Relaxed point defects in Li2SnHgZn2S6 (P-4)

Each is one defect in a periodic cell, named by the atoms that it adds and removes. Nearby atoms may have rearranged, and its site needn't be the most stable one. Unless it was free, the lattice is the bulk crystal's, which may come from another functional.

One interstitial S atom (Hg8Li16S49Sn8Zn16, charge -1, atomic moments summing to 0.7 μB), loosely relaxed in r2SCAN:
97
Lattice="11.2199 0 0 0 11.2199 0 0 0 16.5837" pbc="T T T"
Li 11.199 5.589 0.014
Li 8.432 8.382 0.017
Li 5.586 11.178 0.02
Li 2.804 8.426 0.054
S 1.636 0.883 0.718
S 9.604 4.295 1.189
S 6.975 1.329 1.422
S 4.349 4.217 1.368
S 1.365 6.979 1.419
S 6.992 7.029 1.424
S 4.226 9.827 1.467
S 9.81 9.785 1.451
S 1.554 2.233 2.27
Li 2.736 0.03 2.681
Sn 5.653 2.794 2.701
Li 2.86 5.574 2.684
Li 8.372 5.63 2.705
Sn 0.002 8.384 2.707
Sn 5.616 8.422 2.713
Li 8.361 11.153 2.741
Sn 10.768 3.342 3.089
S 4.162 1.525 4.225
S 7.133 4.089 4.222
S 4.106 7.126 4.184
S 9.715 7.114 4.21
S 1.497 9.705 4.181
S 7.118 9.68 4.227
S 9.482 1.384 4.269
S 1.737 4.379 4.418
Hg -0.001 0.079 5.442
Hg 5.651 0.029 5.536
Hg 5.585 5.602 5.522
Hg 0.009 5.659 5.64
Zn 8.356 2.749 5.742
Zn 2.865 2.863 5.69
Zn 2.803 8.415 5.657
Zn 8.439 8.413 5.69
S 1.5 1.457 7.015
S 7.092 7.052 7.045
S 4.14 9.771 7.03
S 9.769 9.781 7.044
S 9.718 4.147 7.065
S 4.198 4.167 7.125
S 1.502 7.126 7.117
S 7.055 1.437 7.151
Zn 0.015 2.798 8.256
Zn 2.817 5.617 8.34
Zn 8.414 5.611 8.348
Zn 5.61 8.413 8.265
Zn 0.001 8.46 8.312
Zn 2.804 11.218 8.313
Zn 8.443 11.198 8.348
Zn 5.614 2.807 8.375
S 4.116 1.482 9.613
S 9.792 1.483 9.581
S 1.467 4.114 9.572
S 7.099 4.13 9.636
S 4.159 7.109 9.59
S 9.768 7.1 9.593
S 7.082 9.71 9.578
S 1.471 9.76 9.613
Zn 2.785 2.809 11
Zn 8.469 2.801 10.984
Hg 0.003 5.589 11.031
Zn 2.81 8.416 10.979
Zn 8.417 8.407 10.982
Hg 5.596 11.188 11.013
Hg 0.012 0.015 11.079
Hg 5.614 5.634 11.052
S 7.131 1.472 12.368
S 4.087 4.144 12.417
S 1.518 7.083 12.413
S 7.134 7.104 12.441
S 4.125 9.697 12.422
S 9.703 9.727 12.422
S 1.508 1.505 12.473
S 9.76 4.09 12.458
Li 5.657 2.839 13.733
Li 11.218 8.39 13.796
Sn 2.805 5.62 13.948
Sn 8.445 5.602 13.921
Li 5.613 8.394 13.883
Sn 2.848 11.217 13.917
Sn 8.367 11.201 13.904
Li 0.022 2.784 13.961
S 4.397 1.35 15.036
S 6.968 4.238 15.116
S 1.434 9.757 15.09
S 9.775 1.346 15.176
S 1.442 4.215 15.232
S 4.221 7 15.213
S 9.861 7.001 15.159
S 7.006 9.795 15.201
Li 11.046 10.998 16.422
Li 2.958 2.724 16.491
Li 8.302 2.74 16.542
Li 5.676 5.636 16.578

One interstitial Hg atom (Hg9Li16S48Sn8Zn16, charge +2), relaxed in r2SCAN:
97
Lattice="11.2199 0 0 0 11.2199 0 0 0 16.5837" pbc="T T T"
Li 11.109 5.635 0.046
Li 2.785 8.492 0.022
Li 5.67 11.124 0.023
Hg 2.856 2.512 0.056
Li 2.794 5.594 0.112
S 6.979 1.379 1.378
S 9.844 4.156 1.4
S 6.997 6.94 1.412
S 4.257 9.789 1.411
S 9.849 9.755 1.389
S 1.273 1.213 1.516
S 4.261 4.229 1.503
S 1.398 6.951 1.452
Li 8.427 5.562 2.727
Sn 5.636 8.366 2.686
Sn 11.206 8.392 2.723
Li 8.41 11.166 2.692
Sn 5.676 2.728 2.77
Sn 11.154 2.773 2.762
Li 2.869 11.122 2.785
Li 2.761 5.598 2.943
S 9.689 1.432 4.192
S 4.121 1.468 4.184
S 1.48 4.016 4.21
S 7.129 4.071 4.197
S 4.142 7.097 4.2
S 9.729 7.063 4.173
S 1.507 9.651 4.19
S 7.135 9.664 4.161
Hg 5.607 5.571 5.578
Hg 11.211 5.576 5.579
Zn 8.419 8.364 5.64
Hg 5.633 11.137 5.551
Hg 0.002 11.162 5.567
Zn 2.813 2.744 5.676
Zn 8.416 2.751 5.669
Zn 2.811 8.362 5.663
S 1.484 1.396 7.028
S 7.088 1.399 7.025
S 4.133 4.104 7.03
S 9.742 4.105 7.029
S 1.487 7.013 7.031
S 7.102 7.017 7.023
S 4.13 9.718 7.027
S 9.738 9.71 7.025
Zn -0.001 2.748 8.263
Zn 5.612 2.748 8.268
Zn 2.807 5.555 8.316
Zn 8.416 5.558 8.314
Zn 0 8.364 8.269
Zn 5.615 8.364 8.26
Zn 2.808 11.166 8.32
Zn 8.415 11.166 8.318
S 4.155 1.427 9.565
S 9.757 1.442 9.561
S 1.467 4.062 9.551
S 7.09 4.053 9.556
S 4.151 7.047 9.553
S 9.746 7.058 9.56
S 1.462 9.688 9.564
S 7.083 9.667 9.56
Zn 2.806 2.743 10.928
Hg 11.18 5.53 10.945
Hg 5.682 5.6 10.946
Zn 2.812 8.37 10.928
Zn 8.426 2.75 10.972
Zn 8.415 8.366 10.978
Hg 5.642 11.166 10.993
Hg 11.207 11.176 11.002
S 7.123 1.435 12.409
S 1.507 1.47 12.42
S 4.14 4.061 12.357
S 9.737 4.064 12.418
S 1.474 7.065 12.365
S 7.1 7.067 12.434
S 4.129 9.645 12.404
S 9.731 9.675 12.414
Sn 2.832 5.581 13.714
Li 5.674 2.804 13.801
Sn 2.783 11.126 13.812
Li 11.203 2.751 13.884
Sn 8.429 5.567 13.88
Li 0.004 8.377 13.859
Li 5.613 8.363 13.919
Sn 8.425 11.165 13.895
S 4.337 1.24 15.067
S 9.821 1.338 15.183
S 7.027 4.178 15.16
S 1.418 4.29 15.186
S 4.146 6.877 15.219
S 9.832 6.956 15.155
S 1.395 9.82 15.174
S 7.023 9.788 15.185
Li 11.155 11.139 16.527
Li 8.423 2.767 16.559
Li 5.731 5.559 16.552
Li 8.415 8.343 16.577

One interstitial Sn atom (Hg8Li16S48Sn9Zn16, charge +4), loosely relaxed in r2SCAN:
97
Lattice="11.2199 0 0 0 11.2199 0 0 0 16.5837" pbc="T T T"
Li 0.011 5.695 0.04
Li 8.456 8.42 0.05
S 4.246 9.944 1.342
S 1.443 1.323 1.413
S 9.905 4.107 1.353
S 6.856 7.021 1.36
Sn 3.982 1.285 1.507
S 4.267 3.91 1.511
S 1.389 7.113 1.459
S 9.92 9.823 1.499
Li 1.752 10.043 1.548
S 6.704 1.407 1.551
Li 8.497 5.683 2.585
Li 2.773 5.604 2.67
Li 8.426 11.196 2.732
Sn 0.004 2.848 2.808
Sn 5.647 8.437 2.776
Sn 11.129 8.316 2.872
Sn 5.945 3.12 3.069
S 4.093 7.126 4.13
S 1.521 9.723 4.113
S 9.739 1.492 4.185
S 4.286 1.588 4.152
S 1.542 4.123 4.177
S 7.147 9.726 4.185
S 9.668 7.017 4.265
S 7.372 4.385 4.393
Zn 2.794 8.444 5.618
Hg 0.07 11.175 5.584
Zn 2.787 2.807 5.66
Hg 0.058 5.604 5.705
Zn 8.431 8.416 5.708
Hg 5.694 11.139 5.712
Zn 8.564 2.804 5.756
Hg 5.521 5.804 5.762
S 1.506 1.461 7.025
S 7.14 1.481 7.03
S 4.138 4.143 7.011
S 1.542 7.091 7.047
S 4.129 9.747 7.029
S 9.766 9.779 7.032
S 9.814 4.158 7.126
S 7.128 7.115 7.115
Zn 2.833 0.013 8.324
Zn 5.632 2.814 8.288
Zn 0.036 8.437 8.294
Zn 8.463 0.008 8.363
Zn 0.069 2.798 8.355
Zn 2.833 5.612 8.376
Zn 8.448 5.616 8.393
Zn 5.621 8.451 8.352
S 4.169 1.491 9.561
S 9.785 1.503 9.612
S 1.517 4.121 9.629
S 7.078 4.123 9.566
S 4.181 7.1 9.608
S 9.798 7.124 9.57
S 1.518 9.752 9.567
S 7.11 9.754 9.607
Hg 0.065 0.02 10.996
Hg 5.655 0.048 11.004
Zn 2.87 2.797 10.994
Zn 8.409 2.829 10.981
Hg 0.028 5.646 11.03
Zn 2.843 8.442 10.974
Zn 8.467 8.417 10.987
Hg 5.667 5.618 11.053
S 9.696 4.173 12.387
S 7.156 7.112 12.428
S 1.532 7.168 12.411
S 9.824 9.719 12.403
S 1.578 1.481 12.51
S 7.117 1.518 12.459
S 4.167 4.077 12.451
S 4.169 9.748 12.48
Li 11.167 2.888 13.743
Sn 8.51 0.007 13.81
Sn 2.834 5.628 13.808
Li 5.695 2.878 13.937
Sn 8.449 5.64 13.936
Li 0.003 8.375 13.925
Li 5.688 8.378 13.862
Sn 2.769 11.106 13.912
S 1.245 4.418 15.043
S 9.875 1.426 15.123
S 4.293 6.914 15.137
S 7.173 9.781 15.103
S 7.073 4.236 15.254
S 9.818 7.018 15.256
S 1.423 9.804 15.345
S 4.111 1.389 15.407
Li 2.045 2.538 15.969
Li 5.73 11.015 16.264
Li 2.815 8.178 16.386
Li 11.008 11.124 16.422
Li 8.446 2.757 16.503
Li 5.569 5.517 16.527

One interstitial Sn atom (Hg8Li16S48Sn9Zn16, charge +2), relaxed in r2SCAN:
97
Lattice="11.2199 0 0 0 11.2199 0 0 0 16.5837" pbc="T T T"
Li 5.706 5.663 0.046
Li 8.414 8.445 0.047
Li 11.171 11.164 0.016
Li 5.61 0.005 0.094
Li 8.417 2.796 0.059
Li 11.187 5.624 0.072
Li 2.804 8.395 0.127
Sn 2.796 2.918 0.32
S 6.97 1.423 1.465
S 9.864 4.175 1.454
S 1.383 6.957 1.474
S 7.033 7.045 1.454
S 4.227 9.837 1.465
S 9.846 9.814 1.455
S 1.226 1.199 1.682
S 4.487 4.477 1.793
Sn 5.631 8.428 2.731
Sn 11.215 8.396 2.728
Li 8.439 5.62 2.758
Li 8.405 11.203 2.757
Sn 5.767 2.822 2.908
Sn 11.102 2.779 2.869
Li 2.759 5.702 2.943
Li 2.873 11.14 2.904
S 4.15 1.536 4.245
S 1.476 4.062 4.237
S 9.712 7.117 4.221
S 1.498 9.664 4.244
S 7.13 9.715 4.221
S 9.645 1.46 4.31
S 7.232 4.141 4.337
S 4.138 7.175 4.265
Hg 5.609 5.637 5.589
Hg 11.207 5.629 5.577
Hg 0.02 11.172 5.591
Hg 5.628 11.182 5.589
Zn 2.808 2.799 5.706
Zn 2.806 8.415 5.732
Zn 8.416 8.414 5.691
Zn 8.435 2.797 5.81
S 1.478 1.449 7.063
S 7.072 1.433 7.102
S 4.133 4.155 7.06
S 9.774 4.171 7.112
S 1.475 7.049 7.081
S 7.101 7.069 7.08
S 4.135 9.774 7.088
S 9.735 9.757 7.079
Zn 2.809 0.017 8.344
Zn 0.018 2.799 8.309
Zn 5.598 2.803 8.298
Zn 2.803 5.59 8.342
Zn 5.621 8.417 8.302
Zn 11.212 8.404 8.3
Zn 8.42 5.619 8.363
Zn 8.41 11.205 8.364
S 4.156 1.483 9.609
S 9.748 1.502 9.599
S 1.462 4.12 9.614
S 7.076 4.101 9.591
S 4.148 7.077 9.578
S 9.742 7.115 9.622
S 1.465 9.746 9.576
S 7.087 9.709 9.623
Zn 2.807 2.798 10.946
Zn 2.808 8.415 10.917
Hg 11.076 11.098 10.945
Hg 5.639 0.004 11.022
Zn 8.405 2.801 11
Hg 11.184 5.588 11.017
Hg 5.736 5.701 10.953
Zn 8.411 8.409 11.045
S 1.525 1.387 12.411
S 7.123 1.48 12.446
S 9.677 4.133 12.434
S 4.081 4.19 12.427
S 1.432 7.209 12.373
S 4.173 9.617 12.396
S 7.105 7.109 12.507
S 9.703 9.712 12.512
Li 11.068 2.71 13.763
Li 2.758 2.801 13.839
Li 5.711 2.853 13.824
Sn 2.811 5.831 13.811
Sn 2.774 10.984 13.833
Li 11.172 8.394 13.946
Sn 8.4 0.008 13.972
Sn 8.405 5.595 13.972
Li 5.638 8.407 13.968
S 1.29 4.342 14.926
S 4.183 1.305 15.045
S 9.831 1.378 15.239
S 6.995 4.209 15.247
S 4.204 6.998 15.27
S 9.805 6.972 15.254
S 1.391 9.771 15.26
S 6.979 9.878 15.256

One interstitial Sn atom (Hg8Li16S48Sn9Zn16, charge +3, atomic moments summing to 0.7 μB), loosely relaxed in r2SCAN:
97
Lattice="11.2199 0 0 0 11.2199 0 0 0 16.5837" pbc="T T T"
Li 5.695 5.659 0.005
Li 8.417 2.798 0.052
Li 11.173 5.652 0.105
Li 2.806 8.404 0.141
Li 8.41 8.425 0.068
Li 5.639 11.19 0.112
Sn 2.795 2.836 0.256
S 6.978 1.41 1.445
S 9.855 4.19 1.441
S 1.381 6.971 1.465
S 6.988 7.001 1.457
S 4.23 9.841 1.461
S 9.858 9.83 1.458
S 1.267 1.287 1.604
S 4.366 4.33 1.624
Sn 5.624 8.427 2.738
Sn 11.214 8.397 2.737
Li 8.429 5.623 2.758
Li 8.413 11.203 2.758
Sn 5.735 2.756 2.892
Sn 11.102 2.848 2.888
Li 2.744 5.695 2.9
Li 2.88 11.136 2.888
S 4.124 1.52 4.247
S 1.492 4.085 4.243
S 4.126 7.143 4.236
S 9.708 7.115 4.214
S 1.497 9.683 4.229
S 7.129 9.714 4.211
S 9.678 1.469 4.279
S 7.164 4.136 4.279
Hg 5.6 5.645 5.619
Hg 11.2 5.654 5.605
Hg 0.021 11.172 5.616
Hg 5.634 11.167 5.607
Zn 2.806 2.803 5.724
Zn 2.807 8.413 5.704
Zn 8.416 8.414 5.686
Zn 8.418 2.803 5.759
S 7.078 1.442 7.081
S 1.479 1.45 7.073
S 4.133 4.156 7.073
S 9.756 4.165 7.083
S 1.485 7.063 7.079
S 7.101 7.07 7.08
S 4.126 9.763 7.082
S 9.731 9.758 7.079
Zn 0.005 2.803 8.3
Zn 5.606 2.801 8.299
Zn 2.804 5.602 8.349
Zn 5.615 8.418 8.306
Zn 11.216 8.409 8.304
Zn 2.808 0.006 8.351
Zn 8.422 5.614 8.358
Zn 8.408 11.214 8.359
S 4.156 1.482 9.608
S 9.739 1.514 9.602
S 1.458 4.121 9.605
S 7.091 4.091 9.598
S 4.14 7.09 9.601
S 9.741 7.117 9.62
S 1.471 9.736 9.599
S 7.089 9.71 9.62
Zn 2.806 2.801 10.929
Hg 5.767 5.722 10.917
Hg 11.054 11.09 10.916
Hg 5.652 0.013 11.005
Zn 8.413 2.803 11.029
Hg 11.176 5.586 10.997
Zn 2.806 8.415 10.963
Zn 8.412 8.412 11.048
S 1.514 1.404 12.423
S 4.093 4.191 12.428
S 1.442 7.167 12.421
S 4.164 9.661 12.432
S 7.116 1.48 12.466
S 9.706 4.131 12.462
S 7.107 7.113 12.513
S 9.713 9.71 12.516
Li 11.079 2.709 13.809
Li 2.788 2.803 13.792
Li 5.731 2.881 13.833
Sn 2.87 5.827 13.83
Sn 2.73 10.998 13.84
Sn 8.407 0.003 13.97
Sn 8.412 5.602 13.97
Li 5.646 8.421 13.965
Li 11.176 8.398 13.955
S 4.156 1.344 15.128
S 1.406 4.281 15.09
S 9.825 1.38 15.251
S 7.007 4.215 15.253
S 4.22 7.026 15.289
S 9.824 6.968 15.256
S 1.386 9.779 15.287
S 6.985 9.873 15.258
Li 11.152 11.163 16.582

S in place of one Li atom (Hg8Li15S49Sn8Zn16, charge +1), loosely relaxed in r2SCAN:
96
Lattice="11.2199 0 0 0 11.2199 0 0 0 16.5837" pbc="T T T"
Li 5.616 0.017 0.028
Li 11.205 5.649 0.028
Li 2.814 8.441 0.024
Li 2.748 2.812 0.092
Li 8.403 8.405 0.062
Li 8.438 2.859 0.235
S 1.325 1.405 1.431
S 6.959 1.408 1.445
S 4.205 4.25 1.405
S 6.951 6.99 1.411
S 1.3 7.133 1.375
S 4.217 9.868 1.402
S 9.872 4.283 1.471
S 9.597 9.854 1.631
Li 2.771 0.046 2.728
Sn 0.042 2.842 2.717
Sn 5.57 2.844 2.696
Li 2.75 5.686 2.679
Sn 5.59 8.434 2.669
Sn 11.145 8.478 2.735
Li 8.391 5.639 2.761
Li 8.316 0.122 2.911
S 4.08 1.543 4.185
S 9.73 1.581 4.222
S 7.09 4.112 4.187
S 1.532 4.164 4.201
S 4.074 7.148 4.154
S 9.695 7.125 4.214
S 1.489 9.734 4.187
S 7.06 9.699 4.219
Hg 5.57 0.026 5.519
Hg 11.208 0.025 5.521
Hg 5.578 5.645 5.49
Hg 11.213 5.62 5.535
Zn 2.792 8.429 5.639
Zn 2.805 2.849 5.659
Zn 8.401 2.835 5.665
Zn 8.397 8.418 5.666
S 1.486 1.466 7.026
S 7.083 1.453 7.023
S 4.148 4.18 7.035
S 9.738 4.168 7.038
S 1.48 7.078 7.027
S 7.075 7.052 7.029
S 4.12 9.773 7.026
S 9.745 9.772 7.028
Zn 0.002 2.809 8.247
Zn 5.597 8.411 8.241
Zn 2.804 0.007 8.302
Zn 8.416 0.002 8.294
Zn 5.621 2.815 8.253
Zn 2.809 5.631 8.299
Zn 8.408 5.606 8.311
Zn 11.218 8.413 8.258
S 1.468 4.133 9.541
S 7.088 9.704 9.539
S 4.147 1.508 9.556
S 9.746 1.503 9.559
S 7.08 4.113 9.583
S 4.151 7.106 9.57
S 9.768 7.07 9.56
S 1.477 9.722 9.565
Hg 0.002 0.002 10.931
Hg 5.661 0.027 10.901
Zn 2.826 2.864 10.929
Zn 8.381 8.335 10.923
Zn 8.425 2.808 10.974
Hg 5.591 5.6 11.001
Hg 11.199 5.557 11.01
Zn 2.81 8.412 10.964
S 9.713 9.67 12.316
S 1.513 1.524 12.35
S 7.133 1.475 12.445
S 4.124 4.101 12.44
S 1.528 7.047 12.38
S 7.12 7.053 12.434
S 4.174 9.74 12.376
S 9.738 4.056 12.471
Sn 2.97 0.151 13.741
Li 11.094 8.239 13.686
Sn 8.34 11.041 13.782
Li 0.146 2.835 13.863
Li 5.636 2.817 13.899
Sn 2.811 5.594 13.922
Sn 8.424 5.574 13.938
Li 5.612 8.369 13.864
S 1.429 9.769 14.713
S 10.071 0.984 15.128
S 4.217 1.426 15.224
S 7.083 4.137 15.228
S 1.392 4.255 15.229
S 4.202 6.998 15.19
S 9.804 6.994 15.191
S 6.973 9.808 15.205
S 11.035 10.552 15.922
Li 5.615 5.577 16.577

S in place of one Li atom (Hg8Li15S49Sn8Zn16, charge +3), loosely relaxed in r2SCAN:
96
Lattice="11.2199 0 0 0 11.2199 0 0 0 16.5837" pbc="T T T"
Li 8.383 8.3 0.019
Li 5.636 11.203 0.039
Li 8.326 2.86 0.094
Li 2.883 8.271 0.219
S 1.359 1.441 1.226
S 6.986 1.381 1.41
S 4.207 4.207 1.431
S 9.823 4.223 1.361
S 6.965 6.95 1.418
S 1.341 6.951 1.434
S 4.265 9.804 1.393
S 9.735 9.682 1.52
Sn 5.605 2.797 2.692
Sn 11.089 2.847 2.745
Li 8.387 5.589 2.746
Sn 5.62 8.377 2.705
Li 2.838 11.107 2.723
Li 2.803 5.599 2.757
Sn 11.216 8.318 2.784
Li 8.346 11.218 2.774
S 4.07 1.477 4.13
S 1.492 4.022 4.131
S 9.716 1.457 4.182
S 7.102 4.075 4.179
S 4.098 7.109 4.181
S 9.694 7.057 4.223
S 1.485 9.702 4.171
S 7.111 9.676 4.185
Hg 5.613 5.606 5.538
Hg 5.593 11.201 5.505
Zn 2.82 2.759 5.647
Zn 8.393 2.791 5.649
Hg 0.023 5.561 5.569
Zn 2.818 8.415 5.644
Hg 0.021 11.188 5.608
Zn 8.401 8.394 5.67
S 7.065 1.434 7.007
S 1.483 1.451 7.04
S 4.116 4.143 7.011
S 9.727 4.134 7.018
S 1.487 7.052 7.002
S 7.077 7.051 7.042
S 4.134 9.766 7.023
S 9.725 9.753 7.037
Zn 5.609 2.806 8.248
Zn 11.216 8.388 8.242
Zn 2.823 0 8.306
Zn 11.218 2.81 8.258
Zn 2.81 5.615 8.305
Zn 8.413 5.601 8.312
Zn 5.605 8.413 8.268
Zn 8.388 11.215 8.299
S 9.729 1.503 9.545
S 1.486 9.703 9.535
S 4.146 1.5 9.578
S 1.445 4.148 9.554
S 7.068 4.112 9.564
S 4.138 7.11 9.577
S 9.762 7.087 9.562
S 7.079 9.718 9.591
Hg 11.207 11.197 10.834
Zn 8.42 2.822 10.95
Zn 2.823 2.885 10.916
Hg 0.007 5.631 11.019
Hg 5.634 5.631 10.982
Zn 2.791 8.41 10.965
Zn 8.414 8.365 10.957
Hg 5.609 11.216 10.957
S 1.45 1.547 12.33
S 7.16 1.477 12.45
S 4.117 4.139 12.411
S 9.695 4.131 12.416
S 7.098 7.129 12.442
S 9.791 9.706 12.39
S 1.492 7.152 12.452
S 4.053 9.766 12.481
Sn 2.913 0.267 13.741
Li 0.122 2.993 13.739
Li 5.643 2.852 13.839
Sn 8.392 11.094 13.794
Sn 2.831 5.645 13.885
Sn 8.394 5.62 13.908
Li 11.12 8.319 13.864
Li 5.625 8.452 13.917
S 9.972 1.416 15.104
S 4.282 1.416 15.215
S 7.011 4.212 15.186
S 1.424 4.268 15.175
S 9.814 6.963 15.217
S 4.181 7.057 15.191
S 7.076 9.858 15.249
S 1.288 10.179 15.303
S 0.008 0.145 16.431
Li 2.921 2.955 16.459
Li 0.01 5.601 16.57
Li 5.575 5.607 16.574

S in place of one Li atom (Hg8Li15S49Sn8Zn16, charge -1), loosely relaxed in r2SCAN:
96
Lattice="11.2199 0 0 0 11.2199 0 0 0 16.5837" pbc="T T T"
S 7.024 1.49 1.361
S 4.248 4.264 1.393
S 1.43 7.025 1.376
S 7.025 7.02 1.403
S 4.262 9.884 1.409
S 9.944 9.864 1.359
S 1.497 1.421 1.548
S 9.895 4.366 1.552
Li 8.447 0.028 2.638
Sn 0.029 8.415 2.644
Sn 5.629 8.436 2.645
Sn 5.609 2.826 2.652
Sn 0.049 2.855 2.69
Li 2.818 5.63 2.715
Li 8.391 5.664 2.816
Li 2.865 11.205 2.822
S 9.727 1.535 4.146
S 7.145 9.732 4.137
S 4.139 1.539 4.199
S 1.544 4.14 4.209
S 7.109 4.104 4.181
S 4.128 7.152 4.155
S 9.736 7.163 4.185
S 1.519 9.698 4.181
Hg 0 0.012 5.474
Hg 5.643 0.003 5.501
Hg 5.602 5.618 5.501
Hg 11.219 5.636 5.517
Zn 8.419 2.805 5.623
Zn 2.817 8.417 5.637
Zn 8.421 8.443 5.632
Zn 2.817 2.816 5.652
S 1.476 1.454 6.999
S 7.101 1.456 7.014
S 4.142 4.176 7.02
S 9.747 4.157 6.997
S 1.498 7.072 7.018
S 7.091 7.075 6.993
S 4.146 9.778 7
S 9.751 9.787 7.007
Zn 5.619 2.812 8.247
Zn 0.005 8.424 8.242
Zn 5.61 8.414 8.244
Zn 8.425 0.005 8.309
Zn 0.004 2.808 8.257
Zn 2.805 5.612 8.322
Zn 8.416 5.608 8.282
Zn 2.797 11.218 8.29
S 4.128 1.51 9.515
S 9.764 1.489 9.545
S 1.463 4.129 9.546
S 7.078 4.125 9.533
S 4.153 7.107 9.549
S 9.788 7.068 9.508
S 7.074 9.727 9.53
S 1.444 9.75 9.544
Zn 8.44 2.836 10.945
Zn 2.783 8.419 10.936
Zn 8.43 8.365 10.877
Hg 5.559 11.213 10.943
Zn 2.804 2.812 10.964
Hg 5.6 5.59 11.019
Hg 0.075 0.094 11.054
Hg 11.192 5.572 11.069
S 7.085 1.474 12.34
S 7.153 7.076 12.348
S 9.72 9.69 12.307
S 1.487 1.592 12.428
S 4.119 4.121 12.407
S 9.751 4.06 12.408
S 1.508 7.107 12.387
S 4.062 9.76 12.361
Li 5.508 8.303 13.676
Sn 8.178 10.968 13.726
Li 0.002 8.431 13.838
Sn 2.773 0.077 13.865
Li 5.633 2.801 13.856
Sn 2.806 5.619 13.923
Sn 8.471 5.57 13.855
S 7.033 4.238 15.147
S 4.234 7.023 15.149
S 9.836 6.992 15.143
S 6.794 9.626 15.088
S 1.377 9.896 15.136
S 4.232 1.387 15.167
S 10.598 2.204 15.184
S 1.429 4.25 15.173
S 9.191 0.783 15.61
Li 5.666 0.01 16.531
Li 0.175 0.224 16.52
Li 8.619 3.017 16.534
Li 0.032 5.608 16.549
Li 5.643 5.636 16.541
Li 8.43 8.446 16.528
Li 2.823 8.481 16.535
Li 2.801 2.828 16.567

S in place of one Li atom (Hg8Li15S49Sn8Zn16, charge -3), loosely relaxed in r2SCAN:
96
Lattice="11.2199 0 0 0 11.2199 0 0 0 16.5837" pbc="T T T"
Li 8.453 8.286 0.068
S 6.99 1.478 1.321
S 9.938 9.838 1.329
S 1.417 1.391 1.434
S 4.215 4.25 1.378
S 1.429 7.007 1.385
S 9.853 4.295 1.464
S 4.18 9.881 1.508
S 7.009 6.893 1.575
Li 8.445 0.031 2.557
Sn 0.032 2.839 2.636
Sn 5.606 2.829 2.629
Sn 0.051 8.441 2.637
Sn 5.634 8.451 2.648
Li 2.837 5.641 2.718
Li 2.794 0.048 2.824
Li 8.473 5.594 2.88
S 9.728 1.528 4.113
S 7.159 9.779 4.111
S 4.122 1.555 4.194
S 1.528 4.128 4.162
S 7.105 4.089 4.194
S 4.128 7.161 4.169
S 9.774 7.171 4.192
S 1.521 9.725 4.197
Hg 0.005 0.046 5.499
Hg 5.651 0.032 5.512
Hg 5.627 5.644 5.509
Hg 0.049 5.651 5.533
Zn 2.814 2.843 5.643
Zn 8.439 2.799 5.614
Zn 2.848 8.451 5.641
Zn 8.451 8.495 5.597
S 7.103 7.15 6.949
S 1.49 1.485 6.999
S 7.125 1.472 7.018
S 4.139 4.203 7.001
S 9.776 4.159 6.966
S 1.529 7.102 7.014
S 4.165 9.807 7.009
S 9.766 9.818 7.007
Zn 5.622 2.839 8.248
Zn 8.44 5.67 8.196
Zn 2.808 0.022 8.322
Zn 0.024 2.829 8.288
Zn 2.838 5.65 8.34
Zn 0.054 8.477 8.263
Zn 5.645 8.468 8.286
Zn 8.461 0.044 8.358
S 7.078 4.25 9.42
S 9.805 7.089 9.436
S 4.174 1.505 9.501
S 1.477 4.177 9.543
S 9.794 1.538 9.576
S 4.194 7.128 9.559
S 1.445 9.813 9.561
S 7.103 9.774 9.561
Zn 2.831 2.805 10.908
Zn 8.424 2.982 10.888
Zn 8.525 8.413 10.884
Zn 2.802 8.47 10.915
Hg 5.774 0.189 11.145
Hg 5.656 5.583 11.082
Hg 11.198 5.686 11.076
Hg 11.138 0.081 11.293
S 7.05 1.938 12.3
S 9.873 9.514 12.348
S 4.112 9.771 12.336
S 1.549 1.589 12.398
S 4.081 4.147 12.385
S 9.802 4.144 12.379
S 1.552 7.139 12.39
S 7.18 7.113 12.367
Sn 7.624 10.529 13.621
Sn 2.827 0.063 13.826
Li 5.496 8.283 13.823
Li 5.624 2.922 13.869
Sn 2.722 5.56 13.912
Sn 8.503 5.596 13.858
Li 0.081 8.422 13.887
S 10.207 1.899 14.962
S 4.297 1.363 15.142
S 1.327 4.133 15.085
S 7.036 4.33 15.198
S 4.136 6.95 15.166
S 9.895 6.973 15.175
S 1.437 9.93 15.165
S 8.844 0.431 15.483
S 6.654 9.276 15.577
Li 11.21 0.226 16.355
Li 8.563 2.855 16.406
Li 2.801 2.8 16.489
Li 0.059 5.554 16.529
Li 2.836 8.48 16.543
Li 5.627 5.694 16.566
Li 5.63 11.133 16.57
